Relaxed structures: P63/mmc MnTe(10-10) on P63mc PbI2(0001) [4H polytype]

2 cells of MnTe(10-10) on 3 of PbI2(0001), with [1-213] along [1-100]; the film is strained by +4.3% and −3.8% in the plane and +0.0% along its normal. The learned potential PET-MAD placed the film on the substrate, for up to three pairs of terminations. DFT then relaxed up to 6 Å on each side of the interface, with the rest of the substrate held and the rest of the film rigid, and the same atoms of each slab alone.

The interface (24 I, 28 Mn, 12 Pb and 28 Te atoms), relaxed in r2SCAN+rVV10:
92
Lattice="0 7.915 0 -6.8545 -3.9575 0 0 0 67.2" pbc="T T F"
I -4.572 2.634 7.321
I -0.002 2.634 7.321
I -2.287 6.591 7.321
Pb -2.286 1.314 9.206
Pb -4.57 5.271 9.206
Pb -0.001 5.271 9.206
I -4.574 -0.005 11.084
I -2.289 3.953 11.084
I -0.004 7.91 11.084
I -4.57 -2.638 14.412
I -2.285 1.319 14.412
I 0 5.277 14.412
Pb -2.285 -1.319 16.294
Pb -4.57 2.638 16.294
Pb 0 2.638 16.294
I -4.57 0 18.175
I 0 0 18.175
I -2.285 3.958 18.175
I -2.285 -1.319 21.473
I -4.57 2.638 21.473
I 0 2.638 21.473
Pb -4.57 -2.638 23.355
Pb -2.285 1.319 23.355
Pb 0 5.277 23.355
I -4.57 0 25.236
I 0 0 25.236
I -2.285 3.958 25.236
I -2.243 1.355 28.541
I -4.58 5.224 28.543
I -6.808 1.312 28.554
Pb -6.818 -1.317 30.441
Pb -2.28 6.593 30.374
Pb -4.535 2.617 30.455
I -0.009 7.866 32.237
I -2.231 4.004 32.286
I -4.52 -0.029 32.383
Te -1.235 1.724 35.624
Te -4.676 3.665 35.623
Mn -5.632 -1.953 36.951
Mn -3.697 1.398 36.954
Mn -2.214 3.987 36.963
Mn -0.276 7.343 36.96
Te -2.953 -1.265 37.885
Te -6.38 0.714 37.903
Te -6.377 -3.241 39.328
Te -2.953 2.69 39.33
Mn -2.116 0.179 40.388
Mn -5.547 2.154 40.378
Mn -0.356 3.231 40.378
Mn -3.784 5.206 40.387
Te -4.664 -0.276 41.589
Te -1.237 5.66 41.589
Te -1.238 1.703 42.753
Te -4.665 3.682 42.753
Mn -5.521 -1.76 43.953
Mn -3.807 1.208 43.952
Mn -2.094 4.176 43.953
Mn -0.38 7.145 43.952
Te -2.951 -1.265 45.152
Te -6.378 0.714 45.152
Te -6.379 -3.244 46.316
Te -2.952 2.693 46.316
Mn -2.094 0.219 47.515
Mn -5.521 2.198 47.515
Mn -0.38 3.187 47.516
Mn -3.807 5.166 47.516
Te -4.664 -0.276 48.715
Te -1.237 5.66 48.715
Te -1.238 1.703 49.879
Te -4.665 3.682 49.879
Mn -5.521 -1.76 51.079
Mn -3.807 1.208 51.078
Mn -2.094 4.176 51.079
Mn -0.38 7.145 51.078
Te -2.951 -1.265 52.278
Te -6.378 0.714 52.278
Te -6.379 -3.244 53.442
Te -2.952 2.693 53.442
Mn -2.082 0.246 54.706
Mn -5.509 2.225 54.706
Mn -0.393 3.168 54.703
Mn -3.82 5.146 54.703
Te -4.665 -0.274 55.853
Te -1.237 5.662 55.853
Te -1.24 1.703 57.285
Te -4.668 3.682 57.285
Mn -5.423 -1.592 58.31
Mn -3.906 1.041 58.312
Mn -1.996 4.344 58.31
Mn -0.478 6.978 58.312
Te -2.946 -1.266 59.722
Te -6.374 0.712 59.722

The strained slab of P63/mmc MnTe(10-10) alone (28 Mn and 28 Te atoms), relaxed in r2SCAN+rVV10:
56
Lattice="0 7.915 0 -6.8545 -3.9575 0 0 0 38.4" pbc="T T F"
Te -1.241 1.695 7.211
Te -4.664 3.682 7.213
Mn -5.641 -1.962 8.565
Mn -3.694 1.405 8.567
Mn -2.21 3.973 8.565
Mn -0.266 7.339 8.567
Te -2.953 -1.269 9.52
Te -6.378 0.711 9.515
Te -6.378 -3.247 10.957
Te -2.95 2.69 10.957
Mn -2.119 0.171 12.028
Mn -5.545 2.151 12.03
Mn -0.352 3.231 12.027
Mn -3.779 5.211 12.023
Te -4.662 -0.278 13.274
Te -1.235 5.658 13.274
Te -1.236 1.701 14.438
Te -4.663 3.68 14.438
Mn -5.519 -1.762 15.638
Mn -3.805 1.206 15.637
Mn -2.091 4.174 15.638
Mn -0.378 7.142 15.637
Te -2.949 -1.268 16.837
Te -6.376 0.711 16.837
Te -6.377 -3.246 18.001
Te -2.95 2.69 18.001
Mn -2.091 0.217 19.2
Mn -5.519 2.195 19.2
Mn -0.378 3.184 19.201
Mn -3.805 5.163 19.201
Te -4.662 -0.278 20.4
Te -1.235 5.658 20.4
Te -1.236 1.701 21.564
Te -4.663 3.68 21.564
Mn -5.519 -1.762 22.764
Mn -3.805 1.206 22.763
Mn -2.091 4.174 22.764
Mn -0.378 7.142 22.763
Te -2.949 -1.268 23.963
Te -6.376 0.711 23.963
Te -6.377 -3.246 25.127
Te -2.95 2.69 25.127
Mn -2.079 0.243 26.39
Mn -5.507 2.222 26.39
Mn -0.391 3.165 26.388
Mn -3.818 5.144 26.388
Te -4.662 -0.277 27.538
Te -1.235 5.66 27.538
Te -1.238 1.701 28.97
Te -4.665 3.679 28.97
Mn -5.421 -1.595 29.995
Mn -3.904 1.039 29.997
Mn -1.994 4.341 29.995
Mn -0.476 6.975 29.997
Te -2.944 -1.269 31.406
Te -6.372 0.71 31.406
